Relaxed structures: Ca3Bi on amorphous HfO2

The learned potential PET-MAD made the oxide and the electrode by melting and quenching. DFT then relaxed the atoms toward forces of 0.1 eV/Å.

A periodic stack of oxide and electrode (Bi7Ca22Hf42O84), relaxed in r2SCAN:
155
Lattice="10.5 0 0 0 10.5 0 0 0 25.4298" pbc="T T T"
O 8.869 2.822 0.134
O 10.421 10.133 0.057
Hf 4.124 5.835 0.163
Hf 5.317 0.333 0.259
O 7.227 9.785 0.719
Hf 7.025 7.019 0.791
O 1.204 2.311 1.017
O 0.276 7.806 1.064
O 0.656 4.812 1.517
O 3.55 4.473 1.626
O 5.767 5.804 1.609
O 1.967 10.173 1.695
O 3.41 7.05 1.799
O 4.671 9.702 1.763
O 8.707 6.477 2.03
O 8.961 0.637 2.06
Hf 0.088 9.588 2.124
O 6.075 1.288 2.245
Hf 2.047 3.481 2.439
Hf 0.188 6.43 2.554
O 6.689 7.994 2.713
Hf 3.214 8.821 2.785
Hf 7.092 9.972 2.821
Hf 4.349 5.735 3.281
O 1.208 8.134 3.349
O 2.974 1.937 3.369
O 9.082 8.735 3.388
Hf 4.907 1.602 3.811
Hf 9.274 1.772 3.773
O 0.515 2.971 3.837
O 0.21 0.212 3.927
O 5.083 3.683 3.855
O 2.409 5.025 3.888
Hf 7.975 6.93 3.926
O 8.16 3.372 4.21
O 9.739 5.76 4.265
O 5.703 10.232 4.345
O 3.906 7.682 4.415
O 2.928 10.169 4.535
O 8.104 0.349 4.582
O 6.292 5.951 4.644
Hf 1.668 1.301 4.994
Hf 6.483 3.924 5.354
Hf 9.802 9.263 5.392
Hf 9.811 4.151 5.572
O 8.4 7.799 5.641
O 5.895 1.952 5.684
O 10.063 2.091 5.848
Hf 2.888 4.623 5.803
Hf 2.437 8.667 5.845
O 2.816 2.559 6.106
Hf 4.952 6.731 6.225
O 0.58 7.941 6.249
Hf 6.697 10.4 6.183
O 1.09 10.374 6.358
O 0.943 4.699 6.537
O 8.098 4.346 6.638
O 4.916 4.524 6.652
O 2.963 6.55 6.662
O 6.026 8.606 6.747
O 8.654 10.015 6.96
Ca 4.521 2.283 7.62
Ca 10.146 1.007 7.812
Ca 1.031 6.493 7.916
Ca 7.96 7.911 7.882
Ca 4.59 8.963 8.704
Ca 7.565 4.49 8.821
Ca 7.096 0.78 10.374
Bi 9.672 2.657 10.715
Bi 2.018 8.25 10.703
Bi 4.703 2.869 10.935
Bi 7.079 8.013 11.041
Ca 1.954 1.072 11.233
Ca 4.413 6.093 11.281
Ca 9.971 6.162 11.257
Ca 7.258 3.745 12.835
Ca 4.668 9.424 12.846
Ca 1.525 7.943 14.051
Ca 7.62 7.416 14.187
Bi 2.44 0.621 14.325
Ca 9.933 1.771 14.423
Bi 10.155 5.205 14.44
Ca 2.895 3.813 14.503
Bi 4.485 6.617 14.62
Ca 5.646 1.565 15.952
Ca 1.745 5.896 17.426
Ca 2.18 0.694 17.522
Ca 4.737 8.288 17.503
Ca 8.362 8.924 17.634
O 6.261 2.376 17.998
Ca 8.563 2.882 18.326
O 8.429 0.488 18.607
Hf 4.428 3.055 18.713
O 6.345 9.226 18.741
O 0.131 5.122 18.818
O 7.942 7.191 19.024
O 2.908 4.776 19.171
Hf 6.264 0.657 19.316
O 5.061 7.015 19.293
O 2.669 2.17 19.37
Hf 1.234 3.565 19.583
Hf 10.096 0.362 19.682
O 1.655 10.317 19.752
Hf 9.3 6.133 19.994
O 10.085 2.367 20.13
O 5.35 4.323 20.073
O 8.235 4.476 20.063
O 10.024 8.748 20.204
Hf 6.567 7.954 20.358
Hf 4.051 5.877 20.571
Hf 3.39 0.698 20.717
O 7.279 1.771 20.667
Hf 1.53 8.5 20.75
O 5.283 0.134 21.068
Hf 6.823 3.618 21.217
O 2.317 6.679 21.264
O 7.455 9.639 21.261
O 1.168 3.677 21.58
O 10.024 0.395 21.73
O 10.356 6.016 21.72
O 8.146 7.179 21.652
O 3.139 9.288 21.697
O 5.127 7.336 21.864
O 3.032 1.696 22.34
Hf 10.131 2.366 22.292
O 3.619 4.68 22.27
Hf 9.134 9.046 22.289
Hf 6.699 0.71 22.541
O 0.658 8.545 22.593
O 5.694 2.614 22.738
O 7.286 4.841 22.737
Hf 1.626 5.359 22.735
O 8.164 2.378 22.856
Hf 8.935 6.025 23.29
Hf 4.134 8.384 23.316
O 9.877 4.117 23.411
Hf 3.832 3.077 23.518
O 8.257 10.355 23.608
O 5.33 9.996 23.799
O 0.539 1.823 24.033
O 9.176 7.906 24.043
O 2.855 6.849 24.109
O 0.414 6.047 24.343
Hf 7.149 3.625 24.394
O 2.186 4.06 24.363
O 2.484 9.394 24.495
Hf 0.835 8.035 24.566
O 5.179 4.242 24.755
O 6.707 1.594 24.902
O 5.392 7.358 24.926
O 3.712 1.51 25.142
O 7.864 5.519 25.071
Hf 0.254 3.717 25.209
Hf 1.821 0.676 25.255
Hf 8.597 0.757 25.393

A periodic stack of oxide and electrode (Bi7Ca22Hf42O84), relaxed in r2SCAN:
155
Lattice="10.5 0 0 0 10.5 0 0 0 25.036" pbc="T T T"
O 9.802 7.667 0.208
O 7.192 8.593 0.161
O 4.745 1.317 0.312
Hf 7.808 0.087 0.375
O 4.574 4.665 0.461
O 1.423 5.809 0.802
Hf 2.89 7.389 0.76
O 7.564 2.033 0.899
O 4.126 9.299 1.08
O 9.619 9.981 1.124
O 6.903 6.395 1.635
Hf 5.727 8.176 1.639
O 2.586 0.926 1.738
O 10.483 2.923 1.66
Hf 0.581 1.004 1.94
O 6.458 10.158 2.043
O 5.618 3.042 2.129
O 4.22 6.769 2.143
O 1.776 8.164 2.233
Hf 0.584 4.666 2.301
Hf 10.195 8.157 2.274
Hf 4.534 0.837 2.388
O 9.576 6.094 2.357
Hf 4.476 4.789 2.46
O 2.595 4.234 2.819
Hf 7.456 2.473 2.933
O 8.415 8.32 3.15
O 0.409 9.937 3.314
O 8.68 0.925 3.475
Hf 7.72 6.158 3.518
O 8.273 4.12 3.678
O 6.074 8.038 3.8
O 3.932 9.972 3.804
O 0.847 1.81 3.939
O 3.832 2.08 3.923
O 6.181 1.205 3.996
O 5.802 5.209 4.048
Hf 7.278 9.832 4.088
Hf 2.054 9.033 4.318
O 0.631 4.623 4.388
O 0.595 7.495 4.425
Hf 2.233 3.071 4.691
O 3.134 7.332 4.802
Hf 10.028 0.772 5.091
O 8.617 6.51 5.248
Hf 4.483 0.928 5.53
Hf 4.838 8.138 5.456
O 3.355 4.583 5.585
O 8.691 9.667 5.572
Hf 1.71 5.995 5.732
Hf 9.465 4.538 5.801
O 0.799 9.827 5.84
O 6.056 9.835 5.8
O 9.325 2.384 6.043
Hf 5.411 4.548 6.038
Hf 9.942 7.876 6.107
O 2.732 1.743 6.232
O 3.515 9.553 6.187
O 5.398 2.54 6.449
O 7.383 4.493 6.484
O 5.38 6.666 6.692
O 1.262 7.473 7.102
Ca 7.52 2.594 7.667
Ca 7.423 9.572 7.682
Ca 1.967 9.72 7.778
Ca 2.786 3.201 7.928
Ca 7.534 6.121 8.12
Ca 4.358 6.674 8.805
Ca 0.456 6.15 8.858
Bi 2.101 1.355 10.459
Ca 5.228 0.686 10.632
Ca 9.537 0.593 10.792
Ca 7.778 4.041 11.527
Bi 9.774 7.829 11.451
Ca 2.393 8.581 11.661
Ca 3.657 4.33 11.774
Ca 6.572 7.695 11.952
Bi 4.756 9.902 13.48
Bi 9.225 2.113 13.739
Ca 2.031 1.325 13.859
Ca 10.239 5.661 14.12
Ca 9.232 9.325 14.29
Ca 4.093 7.048 14.806
Bi 7.344 6.771 15.036
Bi 3.611 3.817 15.144
Ca 6.113 1.689 15.187
Bi 1.214 8.022 15.959
Ca 6.289 4.713 17.18
O 6.072 2.317 17.449
Ca 1.836 4.992 17.598
Ca 9.005 7.456 17.784
O 7.266 10.365 18.497
Hf 4.27 2.416 18.625
O 2.137 2.894 18.571
Ca 2.744 9.136 18.583
O 9.419 2.774 18.737
O 4.3 0.394 18.852
O 10.484 5.566 18.858
Hf 7.402 1.895 18.957
O 4.955 4.571 19.056
O 1.022 0.053 19.247
O 4.764 8.102 19.226
Hf 8.811 4.599 19.444
O 2.582 6.188 19.428
O 7.621 6.536 19.421
Hf 0.639 1.972 19.454
Hf 5.819 9.805 19.64
Hf 4.461 6.242 20.048
O 9.829 7.947 20.004
Hf 0.85 6.443 20.511
O 7.732 3.31 20.637
O 9.38 0.776 20.743
O 3.856 2.498 20.665
O 1.917 8.329 20.719
O 6.507 1.007 20.786
Hf 0.085 9.642 20.821
Hf 5.671 3.297 21.135
Hf 8.148 7.396 21.183
O 1.13 2.319 21.325
O 6.616 8.814 21.288
O 9.2 5.62 21.392
O 3.976 4.946 21.552
O 1.433 5.066 21.812
O 6.39 5.172 21.818
O 4.538 7.335 22.046
Hf 2.75 3.375 22.148
Hf 7.977 1.132 22.245
O 9.183 8.964 22.309
O 1.063 10.154 22.51
Hf 2.7 8.191 22.613
Hf 8.134 4.363 22.735
O 9.303 2.732 22.75
O 0.695 7.375 22.761
O 6.785 2.661 22.985
O 7.364 7.099 23.144
O 4.067 9.621 23.207
O 2.702 1.615 23.295
Hf 0.53 1.755 23.265
O 4.514 3.534 23.332
Hf 5.928 8.712 23.255
Hf 4.92 5.622 23.399
O 6.791 0.033 23.605
O 9.248 0.502 23.848
O 1.258 3.578 23.815
Hf 0.889 5.55 23.811
O 2.88 6.407 23.817
Hf 10.413 9.212 23.999
O 9.39 5.278 24.128
O 6.875 4.835 24.388
O 1.991 8.814 24.538
Hf 3.064 0.271 24.699
O 5.075 7.34 24.69
O 0.983 0.618 24.94
Hf 5.744 3.047 24.944
Hf 8.034 6.588 24.991

A periodic stack of oxide and electrode (Bi7Ca22Hf42O84), relaxed in r2SCAN:
155
Lattice="10.5 0 0 0 10.5 0 0 0 24.9262" pbc="T T T"
O 1.985 5.93 0.621
O 7.964 2.795 0.668
O 9.875 5.534 0.746
Hf 0.577 7.626 0.813
O 9.873 9.476 1.018
O 2.733 3.555 1.099
Hf 6.229 9.063 1.081
O 5.062 2.308 1.223
O 7.248 5.173 1.221
O 0.034 2.955 1.275
O 4.54 5.916 1.284
O 4.417 10.242 1.418
Hf 0.27 0.873 1.453
O 2.073 9.102 1.459
Hf 6.89 1.483 1.717
O 7.917 7.599 1.882
Hf 8.867 4.162 2.021
Hf 2.986 5.208 2.364
Hf 6.148 6.382 2.467
O 7.402 10.138 2.512
O 1.995 1.044 2.603
O 5.31 8.256 2.744
O 0.17 7.588 2.838
Hf 3.447 9.136 2.933
Hf 3.845 2.048 3.015
Hf 9.002 8.927 2.998
O 8.374 2.364 3.085
O 2.899 7.174 3.083
O 4.377 4.006 3.217
O 10.161 0.147 3.382
O 5.887 1.739 3.555
O 9.866 4.755 3.637
O 7.31 4.967 3.792
O 1.903 5.137 4.079
O 3.864 0.265 4.223
O 5.195 6.144 4.447
Hf 1.442 7.144 4.505
O 1.861 9.169 4.478
Hf 1.359 0.632 4.552
O 2.256 2.583 4.573
O 8.649 7.85 4.68
Hf 5.58 4.039 4.825
Hf 8.447 2.074 5.03
Hf 0.596 3.967 5.151
Hf 8.611 5.818 5.161
Hf 5.576 0.697 5.32
O 7.614 0.284 5.494
O 10.421 1.844 5.486
O 0.166 6.042 5.785
O 6.676 2.634 5.936
O 9.063 3.911 5.906
O 5.305 8.955 6.027
O 2.853 7.164 6.101
Hf 4.866 6.991 6.2
Hf 3.294 2.649 6.381
O 4.437 4.376 6.414
O 7.124 6.373 6.507
Ca 7.725 8.809 6.542
O 1.576 3.761 6.949
O 4.625 1.217 7.063
Ca 3.258 9.738 7.402
Ca 1.566 6.011 7.723
Ca 0.416 1.878 7.888
Ca 6.367 2.23 8.288
Ca 7.548 6.095 8.762
Bi 9.956 8.319 8.948
Bi 4.467 6.965 9.277
Bi 8.937 3.463 10.016
Bi 2.419 0.861 10.368
Ca 9.373 0.201 10.983
Ca 5.358 9.777 11.014
Ca 1.981 8.179 11.078
Ca 1.689 3.756 11.529
Ca 9.371 6.45 12.141
Ca 5.277 6.147 12.305
Ca 7.131 2.725 12.605
Ca 2.472 0.655 13.635
Bi 4.216 3.549 13.763
Bi 4.219 8.577 13.898
Ca 7.23 9.684 14.303
Ca 2.083 6.182 14.513
Bi 10.262 8.561 14.604
Ca 10.117 2.898 15.654
Ca 3.035 2.984 16.623
Ca 6.46 3.047 16.638
Ca 9.302 6.404 17.007
Ca 3.028 9.428 17.002
Ca 9.206 10.186 17.676
O 4.992 4.47 17.992
O 1.108 6.451 18.184
O 1.028 9.808 18.332
O 4.444 8.097 18.416
O 9.244 8.114 18.606
O 7.12 6.322 18.719
O 7.028 2.675 18.887
O 2.664 2.857 18.88
Hf 1.282 4.599 18.952
Hf 4.98 6.223 19.121
Hf 1.314 1.136 19.226
Hf 0.712 8.021 19.281
Hf 7.785 4.493 19.391
Hf 4.701 3.006 19.521
O 9.746 4.875 19.529
O 7.226 9.864 19.518
O 3.343 0.201 19.624
O 9.652 1.03 19.563
Hf 5.173 9.615 19.636
O 3.213 5.32 19.934
Hf 8.095 7.687 20.247
O 5.542 1.295 20.427
Hf 7.774 1.251 20.358
O 5.788 4.646 20.452
O 5.886 7.616 20.593
O 2.122 8.373 20.582
O 1.049 4.045 20.906
O 10.203 7.474 21.005
O 1.579 1.374 21.202
O 8.023 5.846 21.186
O 8.082 3.291 21.296
O 3.837 2.972 21.415
Hf 3.647 0.871 21.617
O 4.892 9.698 21.651
Hf 9.79 4.714 21.812
Hf 2.673 4.68 21.946
O 7.882 8.713 21.99
O 8.095 0.816 22.326
Hf 1.311 8.182 22.328
Hf 6.45 4.7 22.406
O 3.031 6.659 22.452
Hf 6.012 8.335 22.582
O 10.49 9.82 22.661
O 2.436 10.019 22.718
O 0.789 5.397 23.05
Hf 0.769 1.199 23.067
O 10.098 3.019 23.087
O 6.012 6.43 23.347
O 6.15 3.016 23.449
O 2.166 3.097 23.517
O 4.21 4.725 23.511
O 8.233 4.799 23.475
Hf 8.158 2.387 23.642
O 4.108 1.057 23.692
Hf 8.811 9.684 23.82
O 9.71 7.692 24.188
Hf 3.849 6.616 24.345
O 2.06 8.054 24.273
O 7.253 8.414 24.315
O 4.677 8.537 24.291
Hf 4.186 2.873 24.438
O 9.64 1.016 24.451
Hf 3.102 9.904 24.701
Hf 0.984 4.198 24.848
Hf 7.987 6.501 24.818
O 7.131 0.334 24.917
O 1.63 0.824 24.882

A periodic stack of oxide and electrode (Bi7Ca22Hf42O84), relaxed in r2SCAN:
155
Lattice="10.5 0 0 0 10.5 0 0 0 24.2491" pbc="T T T"
Hf 0.895 6.667 0.024
Hf 6.213 4.687 0.12
O 9.373 9.079 0.223
O 5.16 0.581 0.336
O 1.626 2.03 0.377
Hf 3.676 2.018 0.589
Hf 3.983 7.435 0.578
Hf 7.893 7.569 0.68
O 9.172 3.529 0.863
O 1.03 4.717 0.891
O 9.747 6.678 1.195
O 7.595 0.292 1.303
O 5.913 8.025 1.334
O 4.62 5.686 1.434
O 6.137 3.202 1.614
O 7.26 5.74 1.598
O 2.254 6.868 1.564
O 1.096 10.031 1.643
O 3.722 9.076 1.78
Hf 5.624 9.965 1.949
Hf 7.945 2.249 2.009
O 3.334 3.284 2.127
Hf 9.613 9.853 2.143
Hf 9.856 4.967 2.311
O 4.036 0.992 2.563
O 8.193 8.448 2.586
Hf 2.888 5.132 2.671
O 9.371 1.109 3.018
Hf 2.527 10.208 3.086
Hf 5.834 5.753 3.196
O 8.514 3.777 3.269
O 0.963 4.43 3.482
Hf 4.876 2.878 3.574
O 6.798 1.817 3.743
O 9.391 6.218 3.959
O 4.01 6.474 4.024
O 5.502 9.7 3.951
O 1.415 1.02 4.147
O 10.306 9.231 4.056
Hf 8.439 7.931 4.548
O 3.277 3.918 4.644
O 6.136 4.331 4.606
Hf 1.435 2.875 4.821
O 6.534 7.142 4.798
O 2.78 9.074 4.767
Hf 9.635 0.635 5.09
Hf 7.888 3.329 5.109
Hf 4.688 8.204 5.143
O 8.02 9.849 5.101
O 9.962 2.694 5.19
O 4.75 1.739 5.331
O 1.459 6.691 5.325
Hf 6.277 0.445 5.545
Hf 10.224 5.595 5.842
Hf 2.967 5.51 5.91
Hf 1.026 8.635 5.9
O 7.961 1.597 6.191
O 1.222 4.322 6.305
O 8.382 4.822 6.313
O 9.643 7.621 6.25
O 0.218 10.401 6.533
O 5.446 9.374 6.586
O 4.223 6.917 6.695
Ca 6.333 5.736 6.996
Ca 4.222 2.356 7.371
O 1.509 8.452 7.796
Ca 7.938 2.136 8.404
Ca 1.274 3.863 8.502
Ca 1.168 0.091 8.635
Ca 9.952 7.364 8.634
Ca 5.818 9.594 8.79
Ca 3.072 7.166 8.862
Bi 8.691 9.882 10.109
Ca 5.18 4.122 10.432
Bi 3.519 9.725 11.122
Ca 1.043 4.978 11.706
Ca 9.408 1.965 11.853
Ca 0.502 8.775 12.216
Ca 7.798 6.052 12.593
Ca 6.558 10.135 12.709
Ca 4.061 6.955 12.761
Ca 3.124 1.942 12.859
Bi 6.428 3.103 13.451
Bi 0.223 6.192 14.343
Bi 9.613 0.061 14.437
Bi 5.911 7.968 15.057
Ca 9.334 3.161 15.275
Bi 2.416 1.586 15.947
Ca 9.002 8.046 16.124
Ca 2.112 4.796 16.318
Ca 2.538 8.602 16.327
Ca 5.916 4.926 16.427
Ca 6.782 0.565 16.587
O 8.827 1.802 17.064
Hf 0.022 0.363 17.502
O 8.029 4.744 17.479
O 0.501 8.849 17.483
O 3.95 4.576 17.629
O 6.069 2.569 17.831
O 1.751 6.128 18.146
Hf 4.063 2.586 18.193
O 3.629 8.078 18.273
Hf 8.077 2.962 18.507
O 5.807 6.227 18.487
O 8.781 7.716 18.511
O 6.42 9.694 18.503
Hf 0.351 7.296 18.946
O 9.162 10.459 18.946
O 3.891 0.7 18.965
Hf 7.65 6.045 19
Hf 3.78 6.154 19.004
O 1.052 0.717 19.222
O 10.02 3.034 19.194
Hf 4.62 9.39 19.418
O 2.592 3.065 19.555
Hf 7.847 9.28 19.858
O 9.899 5.722 20.116
O 7.678 1.831 20.173
O 7.576 4.404 20.215
Hf 0.915 3.99 20.389
Hf 9.947 1.314 20.512
O 1.113 8.143 20.466
Hf 2.456 1.267 20.626
O 2.541 5.704 20.675
O 7.516 7.288 20.713
O 4.476 7.385 20.671
O 4.932 4.24 20.832
O 6.023 9.456 21.046
O 3.318 9.765 21.063
O 4.54 1.641 21.389
Hf 6.314 2.763 21.35
O 8.821 10.145 21.499
Hf 2.629 7.896 21.706
O 9.812 3.245 21.831
O 0.877 0.624 21.856
Hf 8.746 5.098 21.865
Hf 6.089 7.531 22.136
O 1.941 3.51 22.249
Hf 3.603 4.702 22.218
Hf 4.92 0.033 22.592
O 6.722 1.18 22.676
O 7.231 3.865 22.806
O 10.418 5.445 22.942
O 5.168 5.988 23.143
O 4.369 8.509 23.087
O 2.72 6.36 23.23
O 7.695 6.35 23.238
Hf 8.22 0.031 23.36
O 3.068 0.54 23.396
O 1.466 8.53 23.357
O 6.999 8.861 23.414
O 4.492 3.496 23.707
Hf 1.141 0.082 23.772
Hf 0.293 3.282 23.774
O 9.819 1.183 23.942

A periodic stack of oxide and electrode (Bi7Ca22Hf42O84), relaxed in r2SCAN:
155
Lattice="10.5 0 0 0 10.5 0 0 0 24.9998" pbc="T T T"
O 5.372 6.211 0.038
Hf 4.858 0.061 0.207
Hf 6.007 4.125 0.342
Hf 2.163 5.105 0.28
O 7.844 5.228 0.313
Hf 1.315 1.448 0.371
Hf 7.159 7.044 0.403
Hf 10.447 8.508 0.662
O 9.832 2.026 0.826
O 5.821 1.878 1.002
Hf 7.961 1.085 1.068
O 1.315 9.981 1.057
O 1.516 7.445 1.423
O 10.168 4.557 1.577
O 9.147 9.88 1.595
O 4.121 9.588 1.767
O 2.173 5.175 2.219
O 6.745 10.165 2.187
O 1.409 2.196 2.279
O 5.991 4.48 2.328
O 9.6 7.44 2.26
O 6.972 7.171 2.412
O 7.941 2.474 2.571
Hf 2.409 8.839 2.635
Hf 9.953 3.052 2.894
O 4.205 1.297 3.05
Hf 8.177 8.764 3.048
Hf 0.493 5.995 3.107
Hf 5.811 2.599 3.187
Hf 5.216 10.081 3.636
O 1.839 10.494 3.706
Hf 7.057 5.559 3.803
Hf 2.576 2.21 3.918
O 9.088 4.89 3.872
O 3.974 8.475 4.045
O 1.346 7.757 4.079
O 0.991 3.75 4.248
O 4.219 3.357 4.399
O 6.442 1.145 4.49
O 9.549 1.629 4.483
O 6.599 8.923 4.589
O 9.296 9.314 4.632
O 6.784 3.705 4.766
Hf 0.326 0.136 4.932
O 8.021 6.94 4.995
O 5.407 5.916 5.126
O 1.584 1.72 5.675
Hf 7.846 2.051 5.664
Hf 4.668 7.714 5.809
Hf 9.273 5.673 6.028
Hf 0.967 7.527 6.084
Hf 5.03 4.065 6.164
Hf 7.876 8.643 6.218
Hf 0.943 3.736 6.34
O 9.244 3.503 6.48
O 2.937 7.293 6.644
O 0.938 9.684 6.571
O 3.009 4.036 6.671
O 8.089 0.225 6.785
O 6.383 2.644 7.069
O 9.59 7.887 7.114
O 6.131 8.251 7.181
O 0.618 5.675 7.272
Ca 2.573 0.606 7.395
Ca 6.132 0.507 8.172
Ca 2.733 5.605 8.312
Ca 9.857 10.162 8.351
Ca 7.901 3.686 8.566
Ca 6.229 6.916 9.065
Ca 9.77 6.69 9.181
Bi 0.575 2.452 9.355
Bi 7.868 9.272 10.592
Ca 4.752 3.791 11.302
Bi 7.709 4.965 11.672
Ca 2.198 0.929 11.778
Ca 8.144 1.708 11.866
Ca 0.284 4.303 11.997
Ca 2.372 7.368 12.076
Ca 5.377 9.548 12.794
Ca 8.681 7.596 13.294
Bi 4.917 1.902 14.15
Bi 10.4 1.96 14.36
Ca 2.501 3.879 14.767
Bi 0.903 6.884 14.985
Ca 1.842 10.023 15.346
Ca 6.301 4.693 15.43
Ca 7.689 0.671 15.545
Bi 6.303 8.128 15.507
Ca 9.56 4.653 16.729
O 7.36 5.113 17.442
O 1.04 10.065 17.517
Ca 4.811 1.569 17.635
Ca 3.217 6.061 17.774
Hf 0.354 7.997 17.909
Ca 0.257 1.753 18.169
O 0.139 6.039 18.285
Hf 7.069 6.977 18.256
O 8.809 8.21 18.298
O 2.382 8.025 18.509
O 5.101 6.895 18.672
O 2.704 1.412 18.795
O 4.887 3.571 18.917
O 9.249 3.636 18.933
Hf 7.085 3.526 19.078
O 6.327 1.419 19.35
Hf 2.186 9.907 19.292
Hf 0.303 4.671 19.697
O 4.259 9.838 19.739
O 2.562 5.175 19.808
O 6.815 8.516 19.813
O 0.285 8.861 19.762
Hf 3.162 3.151 19.913
O 7.163 5.572 19.979
Hf 8.819 9.386 20.05
O 9.734 0.731 20.135
Hf 4.9 7.985 20.309
O 1.063 2.917 20.608
Hf 5.53 0.509 20.889
O 1.784 0.07 21.194
O 7.194 3.223 21.151
O 4.098 1.87 21.253
O 0.615 5.98 21.462
O 7.538 0.202 21.576
O 2.986 8.03 21.575
Hf 0.261 1.474 21.671
Hf 2.643 5.923 21.723
O 4.845 6.306 21.663
O 8.916 8.366 21.783
Hf 6.819 5.238 21.906
O 5.542 9.039 22.047
O 3.098 3.986 22.058
O 8.668 5.159 22.744
Hf 7.5 2.06 22.867
O 9.49 2.5 22.854
Hf 9.878 6.77 22.854
Hf 2.043 9.44 22.869
Hf 7.418 9.162 23.028
O 6.808 7.022 23.091
O 5.56 1.159 23.165
O 5.877 3.83 23.192
Hf 4.1 2.712 23.255
O 0.905 0.599 23.483
Hf 4.722 7.495 23.517
O 0.667 8.287 23.626
O 2.986 6.341 23.754
O 3.649 9.246 24.015
O 7.906 0.317 24.142
O 0.227 5.745 24.362
O 8.755 7.983 24.448
O 3.304 1.331 24.643
O 1.224 3.396 24.6
O 7.702 2.881 24.72
Hf 9.586 3.984 24.685
O 6.069 8.853 24.68
O 3.93 3.956 24.954

A periodic stack of oxide and electrode (Bi7Ca22Hf42O84), relaxed in r2SCAN:
155
Lattice="10.5 0 0 0 10.5 0 0 0 25.6774" pbc="T T T"
O 10.002 0.303 0.062
Hf 3.063 1.992 0.101
O 7.155 0.829 0.232
O 1.361 5.798 0.324
Hf 8.314 5.323 0.455
Hf 5.412 10.288 0.598
O 4.269 8.533 0.824
O 4.886 1.822 0.995
O 9.611 8.396 1.023
O 8.702 3.33 1.144
Hf 6.79 2.604 1.158
Hf 5.699 7.024 1.15
O 6.918 8.885 1.237
O 3.894 5.942 1.446
O 1.817 8.213 1.427
O 2.467 0.254 1.647
Hf 0.287 3.537 1.635
Hf 0.361 9.937 1.67
O 9.837 5.397 1.822
O 2.399 2.833 1.862
O 7.36 6.391 2.222
Hf 0.904 6.582 2.35
O 0.138 1.655 2.464
O 5.782 4.048 2.543
O 5.124 10.335 2.615
Hf 3.716 4.335 2.669
Hf 8.309 8.191 2.695
O 9.047 10.154 2.746
Hf 3.355 8.974 2.828
O 1.603 4.821 2.974
O 7.155 1.98 3.067
O 5.014 7.712 3.186
Hf 2.093 1.33 3.481
O 10.068 7.549 3.586
O 1.19 9.868 3.593
O 2.231 7.447 3.949
Hf 9.116 1.186 4.069
O 3.729 2.502 4.056
Hf 7.029 3.988 4.148
Hf 5.462 0.976 4.219
O 8.965 3.322 4.403
O 4.132 5.194 4.402
O 3.476 10.458 4.439
O 7.518 8.42 4.519
O 0.74 1.936 4.884
Hf 5.817 7.381 5.008
O 7.324 0.72 5.104
Hf 0.483 8.619 5.213
O 5.88 2.97 5.335
O 7.066 5.704 5.253
O 9.663 10.306 5.461
Hf 0.096 3.803 5.635
Hf 2.807 6.239 5.663
O 2.05 4.225 5.86
Hf 3.969 3.413 6.019
O 4.079 7.854 5.984
Hf 7.514 9.66 6.301
O 1.156 6.981 6.398
O 1.755 9.575 6.511
Hf 4.021 9.91 6.507
O 9.403 8.14 6.623
O 3.801 1.516 6.826
O 9.413 4.819 6.837
Hf 8.363 6.502 6.857
Ca 0.614 0.916 7.002
O 4.14 5.202 6.972
O 6.707 7.722 6.99
O 5.81 10.147 7.585
Ca 0.906 8.181 8.308
Ca 8.716 3.301 8.371
Ca 5.369 5.485 8.71
Ca 5.058 1.42 8.844
Ca 6.661 8.765 9.276
Ca 9.098 6.41 10.922
Bi 10.226 3.403 11.18
Ca 9.53 0.21 11.439
Bi 6.216 0.431 11.641
Bi 5.822 6.428 11.695
Ca 6.963 3.469 11.77
Ca 3.728 8.839 11.836
Ca 2.706 4.691 11.887
Ca 7.25 8.717 13.849
Ca 10.217 3.195 14.322
Ca 4.884 1.483 14.352
Ca 0.816 7.786 14.447
Ca 5.206 5.826 14.804
Bi 9.739 0.039 14.916
Bi 2.768 3.862 15.091
Bi 3.992 8.862 15.136
Bi 8.482 5.746 15.603
Ca 1.957 0.668 16.584
Ca 8.036 2.902 17.335
Ca 0.745 5.026 17.401
Ca 5.861 10.021 17.574
Ca 4.702 3.151 17.866
O 10.008 6.624 18.612
O 6.832 4.484 18.667
Hf 7.897 6.275 18.741
O 7.54 8.343 18.789
O 1.37 0.165 18.946
Ca 9.902 9.11 18.864
O 9.246 2.352 19.169
Hf 0.705 2.149 19.311
O 4.727 9.496 19.472
O 1.047 4.207 19.683
O 4.391 3.877 19.892
O 6.141 6.59 19.975
Hf 3.136 0.137 20.069
Hf 7.844 1.473 20.363
Hf 6.265 8.606 20.432
O 2.419 2.04 20.468
O 8.659 5.515 20.546
Hf 0.204 6.181 20.499
O 9.104 10.436 20.525
Hf 5.999 4.714 20.664
O 2.278 6.158 20.848
O 10.456 8.081 20.949
Hf 2.707 4.05 21.071
O 7.338 3.258 21.255
O 6.581 0.175 21.372
O 2.657 9.033 21.396
O 7.71 8.186 21.774
O 4.052 0.61 22.035
O 5.18 7.905 22.148
O 4.374 5.029 22.163
Hf 3.271 7.262 22.243
Hf 9.421 9.307 22.184
O 10.487 5.423 22.337
Hf 8.667 4.511 22.446
O 0.598 10.427 22.737
O 1.934 3.568 22.801
O 6.856 5.461 22.85
O 9.649 2.888 22.961
Hf 5.765 0.7 23.138
Hf 2.625 10.261 23.203
O 5.82 2.612 23.516
Hf 6.788 7.513 23.477
O 8.626 0.314 23.563
O 2.327 6.16 23.7
O 8.845 8.253 23.919
Hf 10.348 1.384 24.018
O 2.871 8.496 23.997
Hf 5.156 4.443 24.054
Hf 0.929 4.731 24.073
O 6.362 9.423 24.317
O 1.828 1.06 24.514
O 9.3 5.071 24.457
O 4.234 0.429 24.64
O 4.853 6.514 24.755
O 3.594 3.752 25.06
Hf 8.36 9.577 25.335
O 0.663 3.098 25.413
O 7.244 6.888 25.383
Hf 2.911 7.029 25.491
O 6.537 4.317 25.657
